Relaxed structures: amorphous C71H17Si12 at 2.137 g/cm³

A learned potential made each cell by melting and quenching, and DFT then relaxed it at 0 K.

A cell of the glass, at a fixed density (C83H20Si14), relaxed in r2SCAN+rVV10:
117
Lattice="10.3098 0 0 0 10.3098 0 0 0 10.3098" pbc="T T T"
Si 8.729 1.579 0.082
Si 7.86 3.81 0.151
C 3.837 8.776 0.202
C 2.944 9.82 0.194
C 5.585 2.258 0.42
C 1.136 4.564 0.375
C 3.76 3.871 0.531
Si 8.455 8.285 0.601
C 5.013 3.408 0.919
C 9.361 6.561 0.981
C 2.022 5.427 1.125
C 4.7 6.779 1.185
Si 6.663 0.841 1.26
C 3.332 4.963 1.275
C 3.802 7.832 1.313
H 2.303 1.929 1.439
C 2.24 10.09 1.496
C 1.58 6.723 1.647
C 0.287 7.147 1.566
C 7.096 4.436 1.794
C 1.911 1.051 1.93
C 5.555 4.255 2.006
H 0.121 8.136 1.975
C 4.527 5.5 2.071
C 2.618 7.763 2.207
Si 8.094 5.938 2.366
C 1.965 9.075 2.446
H 8.446 2.772 2.507
H 5.208 2.264 2.76
Si 7.614 8.158 2.798
H 1.316 3.389 2.898
C 7.835 3.605 2.906
C 1.033 1.261 3.011
C 5.399 3.263 3.221
C 0.782 2.585 3.397
C 4.093 5.746 3.511
C 1.037 9.223 3.509
C 8.735 4.643 3.582
Si 6.538 10.036 3.592
C 0.35 0.169 3.655
C 6.755 3.079 3.774
Si 3.381 7.355 3.903
C 4.252 3.377 4.182
C 10.134 2.872 4.335
C 3.66 4.656 4.312
C 9.46 0.485 4.412
C 9.741 4.305 4.447
C 0.757 8.055 4.37
C 8.449 8.375 4.59
C 1.771 7.095 4.708
C 8.277 9.896 4.733
H 4.287 1.323 4.787
C 9.298 1.828 4.81
C 9.789 7.759 4.831
C 3.847 2.303 4.971
C 6.903 2.434 4.956
C 0.14 5.401 5.135
C 1.514 5.758 5.052
Si 5 8.687 5.074
C 2.548 4.729 5.23
C 9.596 6.496 5.414
C 7.499 7.425 5.391
H 5.993 2.348 5.541
C 6.155 7.303 5.533
C 8.094 2.171 5.607
H 7.934 10.138 5.744
C 8.299 6.388 5.947
C 2.979 2.444 6.079
H 4.653 5.836 6.063
C 2.306 3.689 6.191
H 5.971 0.526 6.301
C 5.594 6.212 6.484
H 2.3 0.405 6.56
H 0.344 1.976 6.799
C 6.49 5.023 6.792
C 7.864 5.357 6.782
C 2.738 1.302 7.011
C 5.02 9.1 6.975
C 8.055 2.294 7.073
C 1.205 3.907 7.131
C 5.837 10.157 7.136
H 10.254 9.558 7.214
H 4.883 3.794 7.345
C 5.969 3.852 7.282
C 0.21 2.884 7.39
C 9.111 3.323 7.379
C 8.907 4.664 7.485
C 6.653 2.632 7.65
H 8.726 8.672 7.615
C 1.034 5.175 7.79
H 3.064 5.785 7.807
C 5.28 6.808 7.851
C 9.395 9.495 7.885
C 2.039 6.044 8.032
H 9.733 6.538 8.128
C 4.924 8.116 8.056
Si 8.355 0.71 8.181
C 9.934 5.465 8.231
C 3.005 1.252 8.339
C 6.572 0.238 8.366
C 6.054 1.658 8.438
H 1.856 7.014 8.489
C 5.397 6.088 9.097
C 3.694 2.247 9.154
H 5.494 5.022 9.181
C 2.407 0.275 9.332
C 1.049 0.4 9.332
Si 0.409 2.155 9.274
H 7.085 4.271 9.311
C 5.035 1.996 9.421
C 4.921 8.318 9.587
Si 9.892 9.667 9.71
Si 6.483 9.43 9.928
C 2.962 3.135 9.973
C 1.577 3.397 10.034
C 5.214 6.935 10.14
Si 9.744 5.128 10.168

A cell of the glass, at a fixed density (C83H20Si14), relaxed in r2SCAN+rVV10:
117
Lattice="10.3098 0 0 0 10.3098 0 0 0 10.3098" pbc="T T T"
C 3.57 0.472 0.045
H 1.699 5.751 0.137
H 6.449 4.718 0.213
C 2.593 5.114 0.178
Si 3.683 8.905 0.284
C 10.112 1.51 0.611
C 6.767 8.094 0.656
C 6.398 0.163 0.819
C 1.24 1.415 0.844
C 8.775 5.431 0.753
H 8.445 4.404 0.922
C 4.271 1.4 0.983
C 6.228 6.773 0.973
C 5.687 1.368 1.337
C 6.206 9.183 1.321
H 9.417 1.57 1.445
H 8.922 7.958 1.366
C 3.434 2.359 1.478
C 2.039 2.106 1.697
C 2.991 4.916 1.709
C 3.815 3.664 1.848
C 5.177 6.777 1.862
C 6.461 2.28 2.031
C 9.229 6.01 2.011
H 2.144 7.303 2.001
H 7.476 1.928 2.21
C 4.966 4.239 2.235
C 9.051 7.37 2.27
Si 4.786 8.572 2.297
C 4.374 5.628 2.388
C 6.236 3.63 2.51
C 1.705 5.226 2.476
C 1.789 6.677 2.835
C 0.628 4.455 2.987
C 9.565 4.908 3.013
C 1.751 2.299 3.099
C 7.203 4.398 3.123
H 6.983 5.459 3.121
H 0.839 7.079 3.148
H 2.573 0.39 3.275
C 8.552 4.067 3.524
C 0.804 3.132 3.565
H 4.925 2.557 3.806
C 4.012 6.053 3.795
Si 9.03 8.445 3.787
C 2.374 1.261 3.915
C 2.811 6.668 3.979
H 6.658 7.113 3.984
Si 5.02 9.849 4.226
C 8.839 2.897 4.387
H 0.72 8.26 4.428
C 10.177 2.507 4.484
Si 4.091 1.693 4.616
C 1.531 0.804 5.042
H 6.845 2.349 5.026
Si 6.999 9.05 5.046
C 7.895 2.087 5.097
C 6.657 7.133 5.1
C 9.148 7.148 5.117
C 0.232 1.328 5.196
H 3.474 3.736 5.321
Si 5.101 6.017 5.303
C 2.503 7.336 5.295
C 1.088 7.771 5.44
C 7.98 6.538 5.517
Si 3.426 8.945 5.519
C 0.079 6.75 5.601
C 1.891 9.949 5.648
C 8.27 1.001 5.902
C 9.618 0.579 5.974
C 5.788 4.497 5.983
C 3.809 2.977 6.058
C 0.894 9.091 6.154
C 8.131 5.422 6.333
C 0.302 5.525 6.255
C 1.567 4.92 6.472
C 9.961 9.582 6.55
C 7.344 0.026 6.579
C 5.115 3.435 6.576
C 7.058 4.602 6.614
Si 3.083 6.008 6.621
C 9.413 4.922 6.729
H 6.366 0.457 6.781
C 2.745 2.822 7.075
C 1.582 3.638 7.07
C 9.092 8.905 7.538
C 5.942 2.913 7.634
C 7.165 3.611 7.573
C 9.516 3.855 7.618
Si 4.049 9.129 7.655
C 0.439 3.205 7.799
C 7.927 9.633 7.773
C 2.874 1.898 8.084
H 5.946 5.808 8.069
H 10.177 7.083 8.098
C 8.352 3.272 8.186
C 9.327 7.71 8.329
Si 4.313 0.885 8.638
C 5.892 1.891 8.572
C 0.517 2.145 8.715
C 1.786 1.612 8.903
Si 2.38 7.956 8.904
Si 3.643 5.862 9.008
C 8.365 2.213 9.113
C 5.57 6.098 9.052
Si 5.14 7.911 9.113
C 7.439 9.538 9.115
C 7.098 1.595 9.263
C 8.4 7.291 9.296
C 9.709 1.828 9.628
C 7.516 8.29 9.765
C 7.006 0.307 9.905
H 1.534 10.088 9.901
C 8.116 6.028 9.992
C 2.03 0.752 10.077
H 2.242 4.123 10.165
C 6.568 5.751 10.188

A cell of the glass, at a fixed density (C83H20Si14), relaxed in r2SCAN+rVV10:
117
Lattice="10.3098 0 0 0 10.3098 0 0 0 10.3098" pbc="T T T"
C 6.772 9.58 0.19
C 9.936 2.923 0.372
H 7.021 3.616 0.4
C 8.238 1.135 0.563
C 7.708 6.458 0.641
C 8.789 7.319 0.637
C 8.281 9.948 0.577
C 9.371 1.86 1.109
Si 0.916 3.89 1.204
C 4.452 10.233 1.254
C 5.841 9.629 1.406
H 1.693 0.43 1.585
Si 3.268 5.194 1.599
C 5.003 5.846 1.695
C 5.209 7.148 1.698
Si 2.793 2.57 1.751
C 8.871 9.407 1.81
C 7.437 5.639 1.871
C 9.143 8.07 1.871
C 5.494 8.352 2.098
C 6.18 5.086 2.2
H 6.342 10.261 2.162
C 3.623 10.236 2.348
C 2.427 0.776 2.361
C 9.882 1.293 2.353
C 0.664 5.342 2.408
Si 1.485 7.843 2.454
C 8.573 5.241 2.683
C 1.98 6.023 2.732
C 9.424 0.009 2.751
C 9.823 5.986 2.754
C 3.547 3.789 3.011
C 9.899 7.509 2.999
C 6.058 4.014 3.189
H 7.322 8.329 3.236
C 0.557 1.889 3.282
C 8.542 4.074 3.435
C 4.995 8.622 3.468
C 3.957 9.523 3.551
C 1.706 1.008 3.659
C 4.839 3.489 3.668
C 7.293 3.455 3.703
C 9.375 9.857 4.111
Si 2.413 4.819 4.203
C 7.098 8.006 4.247
Si 9.957 3.124 4.305
C 9.491 8.29 4.348
H 4.392 1.586 4.376
C 5.738 8.189 4.57
C 7.321 2.415 4.668
C 4.824 2.494 4.846
C 3.42 9.848 4.826
C 2.318 0.514 4.864
C 8.208 7.756 4.979
C 8.918 0.44 5.066
C 8.695 1.964 5.097
H 0.001 8.136 5.053
H 1.611 2.836 5.186
C 1.125 3.824 5.26
C 6.173 2.063 5.381
H 10.096 6.169 5.573
C 5.22 8.376 5.897
C 4.039 9.231 5.959
C 2.179 1.112 6.214
H 8.727 2.201 6.172
C 8.206 6.978 6.192
H 0.882 9.257 6.232
C 9.335 6.154 6.347
C 8.527 0.028 6.358
Si 3.652 2.286 6.526
Si 2.985 5.426 6.536
C 6.255 1.408 6.661
C 1.422 4.281 6.715
H 3.665 9.505 6.938
C 7.322 0.564 7.042
C 5.883 7.779 7.02
C 1.326 0.805 7.237
C 7.124 7.034 7.163
C 0.569 9.691 7.186
C 2.757 3.721 7.314
C 9.399 9.811 7.291
C 9.489 5.316 7.442
C 5.117 1.66 7.69
C 0.387 4.541 7.822
C 2.558 6.744 7.754
H 5.304 7.823 7.942
C 2.281 7.997 7.869
H 8.816 2.525 8.067
H 5.07 9.825 8.175
C 7.486 0.144 8.373
C 8.515 5.45 8.426
C 7.441 6.308 8.383
C 1.163 8.774 8.398
C 8.745 9.875 8.54
C 1.137 1.568 8.555
C 5.102 0.453 8.731
H 4.881 4.391 8.671
Si 10.071 2.836 8.787
H 7.413 3.364 9.011
Si 1.274 5.939 8.978
Si 2.421 3.214 9.118
Si 5.126 3.01 9.153
C 0.349 7.62 9.15
H 8.694 4.941 9.372
C 6.514 0.379 9.46
C 6.757 6.324 9.727
Si 1.273 10.293 9.659
H 6.179 5.407 9.842
H 5.992 7.101 9.777
C 9.263 9.483 9.81
C 6.822 2.97 9.851
C 9.579 8.031 9.878
Si 3.723 0.574 10.023
H 6.725 8.62 10.001
C 7.191 1.582 10.143
C 3.671 2.436 10.256
C 2.082 4.809 10.268

A cell of the glass, at a fixed density (C83H20Si14), relaxed in r2SCAN+rVV10:
117
Lattice="10.3098 0 0 0 10.3098 0 0 0 10.3098" pbc="T T T"
C 10.087 2.972 0.043
C 5.256 0.158 0.173
C 6.347 4.616 0.169
H 7.111 2.74 0.511
C 6.536 0.459 0.617
H 2.46 4.329 0.602
C 2.913 6.446 0.646
C 3.61 8.677 0.628
Si 9.971 9.465 0.806
C 0.641 0.932 1.092
C 2.942 5.146 1.133
C 4.492 9.677 1.097
H 1.651 0.546 1.236
H 8.659 1.359 1.252
C 3.563 7.446 1.348
C 10.14 3.276 1.406
C 6.676 5.012 1.543
H 5.112 2.654 1.585
H 7.103 6.023 1.619
C 9.632 5.758 1.739
C 6.858 0.645 1.951
H 8.214 8.219 2.007
C 8.176 0.97 2.136
C 0.474 2.068 2.114
C 9.93 4.435 2.229
C 9.289 8.286 2.232
C 3.648 4.872 2.316
H 1.491 2.372 2.407
C 5.065 9.487 2.42
C 4.521 2.501 2.48
C 4.29 7.163 2.503
C 9.815 6.895 2.56
C 6.644 4.431 2.733
C 3.69 3.533 2.928
C 5.859 0.349 3.027
C 4.352 5.868 3.017
C 5.032 8.251 3.025
H 9.367 8.904 3.13
C 8.838 1.166 3.336
C 4.725 1.37 3.263
C 10.017 1.867 3.338
C 0.001 4.275 3.616
C 0.24 6.727 3.749
H 2.575 8.131 3.693
C 6.283 4.417 3.993
C 5.949 7.95 4.02
C 3.127 3.466 4.205
C 0.564 5.41 4.218
C 6.759 0.093 4.322
C 3.825 1.143 4.319
C 5.187 5.527 4.274
C 10.266 2.914 4.357
C 1.918 8.487 4.482
C 8.13 0.823 4.579
C 6.121 6.687 4.594
C 0.643 7.893 4.561
C 6.857 8.903 4.559
C 3.136 2.239 4.865
H 0.902 2.808 4.894
C 2.851 4.719 4.946
C 3.668 10.176 5.036
H 8.762 0.033 5.084
C 1.702 5.402 5.129
C 7.327 6.719 5.318
C 2.361 9.522 5.269
C 7.812 8.125 5.396
Si 7.288 3.995 5.532
C 4.149 5.294 5.462
C 6.074 9.899 5.538
Si 8.88 2.335 5.587
Si 9.648 8.534 5.578
H 1.794 6.299 5.735
C 4.67 9.601 5.687
H 3.928 6.306 5.827
C 8.061 5.675 5.99
H 9.14 5.84 5.954
C 2.743 2.079 6.289
H 4.461 8.739 6.324
C 1.66 10.031 6.423
C 1.697 1.094 6.677
C 7.51 8.601 6.827
C 6.775 9.728 6.809
Si 4.561 4.311 7.049
C 6.348 3.922 7.127
C 3.511 2.735 7.243
C 9.683 1.997 7.277
C 9.621 8.218 7.377
C 0.688 1.569 7.647
C 1.518 9.144 7.662
Si 7.534 5.334 7.809
H 2.131 5.643 7.925
C 8.325 8.03 7.869
C 0.518 8.289 8.06
Si 6.684 0.505 8.238
C 8.906 2.712 8.193
Si 7.038 2.732 8.308
C 4.188 5.624 8.403
C 2.916 6.074 8.555
H 4.517 9.759 8.583
Si 3.764 1.754 8.803
C 2.399 9.461 8.793
C 5.023 0.304 9.031
C 1.07 1.323 8.965
C 8.964 4.893 9.039
C 2.365 0.584 9.183
C 9.433 3.619 9.209
Si 5.838 6.056 9.279
Si 7.517 7.711 9.586
C 2.438 7.009 9.663
C 2.892 8.493 9.683
Si 0.622 7.645 9.78
Si 7.94 9.992 9.926
H 3.903 2.661 9.963
C 6.674 3.366 10.043
C 0.429 1.701 10.134
H 2.611 0.591 10.249
Si 9.219 6.205 10.287

A cell of the glass, at a fixed density (C83H20Si14), relaxed in r2SCAN+rVV10:
117
Lattice="10.3098 0 0 0 10.3098 0 0 0 10.3098" pbc="T T T"
C 5.788 9.318 0.116
C 5.129 0.292 0.221
C 4.963 5.899 0.206
C 2.501 7.963 0.294
C 1.448 0.504 0.442
C 0.464 9.724 0.376
C 3.082 2.07 0.883
C 7.533 7.7 1.009
C 6.802 8.932 1.065
Si 7.376 4.27 1.196
H 10.182 9.579 1.292
C 2.401 0.892 1.418
C 5.361 1.16 1.358
C 4.45 2.323 1.454
C 3.107 8.185 1.521
C 4.424 5.99 1.561
H 1.624 6.197 1.676
C 4.873 3.498 2.031
C 8.477 7.382 1.995
C 6.508 0.868 2.124
C 4.02 4.697 2.114
C 3.903 7.182 2.126
C 7.186 9.893 2.085
C 1.551 5.258 2.213
Si 8.941 5.589 2.311
H 1.335 8.931 2.435
C 2.701 4.472 2.464
C 0.309 4.774 2.535
C 2.623 0.24 2.62
C 6.232 3.667 2.558
C 2.418 9.03 2.614
Si 9.576 2.091 2.738
H 6.334 6.819 2.815
H 2.477 3.491 2.874
Si 7.282 2.238 3.037
C 8.769 8.282 3.06
C 8.214 9.576 3.052
H 6.26 4.461 3.299
C 0.123 3.569 3.361
C 3.848 7.356 3.559
H 4.831 9.755 3.824
C 2.654 0.956 3.878
H 5.334 1.078 3.943
C 6.165 6.594 3.859
C 2.694 8.189 3.862
H 1.825 1.666 3.998
C 9.718 7.806 4.112
C 8.487 5.636 4.162
Si 9.018 0.464 4.321
C 4.85 6.918 4.394
C 4.886 0.274 4.542
H 2.289 5.818 4.562
C 7.141 6.024 4.638
C 9.615 6.524 4.636
C 0.445 8.587 4.715
Si 9.54 4.195 4.778
C 1.715 7.864 4.751
C 3.541 0.804 4.882
C 1.758 6.419 5.306
C 0.114 9.865 5.251
C 0.319 5.881 5.52
H 4.941 3.173 5.632
C 7.042 2.886 5.742
C 5.757 10.295 5.749
Si 7.327 1.016 5.814
C 5.905 3.644 5.813
C 4.878 6.886 5.863
C 8.351 3.514 6.056
Si 6.164 5.479 6.12
C 3.342 1.258 6.298
H 3.181 2.336 6.422
Si 5.784 8.564 6.479
C 0.625 10.235 6.474
H 2.441 0.777 6.665
C 2.446 6.364 6.654
H 8.178 7.506 6.66
H 9.706 1.604 6.859
C 3.838 6.48 6.878
H 1.053 1.972 7.029
C 0.245 5.726 6.992
H 1.269 9.504 6.977
C 0.328 1.176 7.244
C 7.496 8.16 7.21
Si 4.766 0.566 7.312
C 8.536 4.106 7.272
C 1.467 6.116 7.62
C 9.552 5.047 7.672
C 5.972 5.751 7.937
C 4.909 9.167 8.049
C 8.156 9.213 8.011
Si 7.788 0.678 8.064
C 4.503 6.05 8.076
Si 6.644 7.345 8.623
C 7.876 4.157 8.668
C 0.243 1.054 8.778
C 6.46 4.721 8.928
C 8.928 5.249 8.919
C 9.137 8.966 8.937
H 5.724 3.9 8.963
C 1.622 6.567 8.983
Si 5.925 1.498 9.14
C 9.563 7.613 9.238
C 5.524 8.664 9.181
C 9.13 1.231 9.309
H 2.818 3.146 9.282
C 0.635 7.524 9.443
C 4.079 6.183 9.458
C 8.708 6.474 9.506
C 9.857 10.15 9.522
C 1.401 1.402 9.714
C 2.786 6.818 9.694
Si 7.953 2.632 9.895
C 2.481 2.369 9.961
H 4.103 0.257 10.158
C 7.394 6.721 10.183
C 6.426 5.431 10.302
C 1.22 8.483 10.251

A cell of the glass, at a fixed density (C83H20Si14), relaxed in r2SCAN+rVV10:
117
Lattice="10.3098 0 0 0 10.3098 0 0 0 10.3098" pbc="T T T"
C 0.448 8.959 0.038
C 5.683 8.655 0.09
C 6.759 0.536 0.186
H 1.045 3.316 0.159
H 6.661 1.609 0.32
C 3.112 8.833 0.257
C 5.67 10.031 0.491
C 9.981 0.939 0.614
H 1.94 1.962 0.794
C 8.238 3.693 0.842
H 1.115 5.409 0.933
C 6.096 5.01 0.953
C 3.286 10.02 0.998
C 0.268 10.054 0.987
C 1.264 2.776 1.073
C 4.512 0.293 1.174
H 4.101 5.65 1.307
H 2.421 0.213 1.403
C 7.122 4.268 1.514
C 10.238 2.114 1.553
C 9.007 2.975 1.746
C 1.796 5.082 1.714
C 4.963 5.159 1.74
H 5.391 2.159 1.835
C 1.974 3.751 1.944
C 4.746 1.354 2.197
H 9.887 7.74 2.264
C 0.475 9.74 2.439
C 7.066 3.743 2.816
H 8.717 8.936 2.811
C 8.179 2.856 2.95
C 9.768 8.627 2.902
C 4.87 4.61 3.038
Si 2.508 6.013 3.111
Si 0.031 1.121 3.195
C 3.653 1.95 3.203
C 2.758 3.316 3.158
Si 6.143 8.06 3.198
Si 6.018 0.185 3.529
Si 3.779 7.899 3.532
C 5.958 3.958 3.631
Si 1.898 9.208 3.607
Si 8.119 1.247 3.731
C 3.551 4.545 3.748
Si 2.619 0.861 4.323
Si 1.03 3.076 4.362
Si 4.876 1.754 4.704
Si 0.09 8.215 4.672
C 10.263 4.589 4.775
H 5.833 6.189 4.834
H 8.179 4.126 4.852
Si 0.987 6.14 4.852
C 5.838 3.352 5.001
C 8.944 4.851 5.078
C 6.223 7.171 5.113
C 3.673 4.519 5.313
H 6.807 3.089 5.429
C 3.79 7.727 5.5
C 7.612 7.1 5.631
C 8.593 6.127 5.679
C 3.489 1.417 5.905
C 4.954 4.074 5.939
C 5.194 7.977 5.876
H 3.145 8.505 5.938
Si 2.593 3.079 6.023
Si 2.969 6.128 5.999
C 9.312 9.002 5.975
C 8.031 8.401 6.149
H 0.241 0.435 6.265
H 9.413 6.488 6.301
C 9.571 0.004 6.441
C 5.608 9.012 6.662
C 7.019 9.189 6.675
H 8.597 2.935 6.975
C 7.323 0.137 7.091
C 3.641 0.59 7.098
C 8.549 0.744 7.061
C 5.169 4.171 7.303
C 6.197 0.942 7.425
C 4.99 10.271 7.403
C 8.247 2.114 7.612
C 6.717 2.185 7.702
C 2.218 3.293 7.849
C 3.123 5.671 7.844
C 2.644 0.363 8.012
C 2.014 4.733 8.038
C 6.212 3.503 8.073
C 4.479 5.156 8.077
C 1.111 2.358 8.237
C 1.412 1.001 8.307
H 3.157 2.972 8.333
C 0.819 5.271 8.388
H 4.911 9.948 8.45
C 10.219 2.963 8.651
C 10.095 4.365 8.669
H 2.842 9.826 8.661
H 0.677 0.371 8.788
C 0.619 6.637 8.806
C 2.993 6.782 8.778
C 8.88 2.361 9.045
C 6.789 4.12 9.144
C 5.036 5.847 9.122
C 1.784 7.355 9.146
C 8.905 4.83 9.165
C 9.675 7.1 9.23
C 8.558 6.208 9.317
C 4.177 6.939 9.464
C 8.127 3.664 9.666
C 7.285 6.63 9.724
C 6.289 5.446 9.795
C 9.555 8.387 9.81
C 9.018 1.08 9.881
C 7.98 0.039 10.041
C 7.012 8.038 10.031
C 8.184 8.925 10.001
C 1.764 8.403 10.098
C 4.344 8.105 10.24
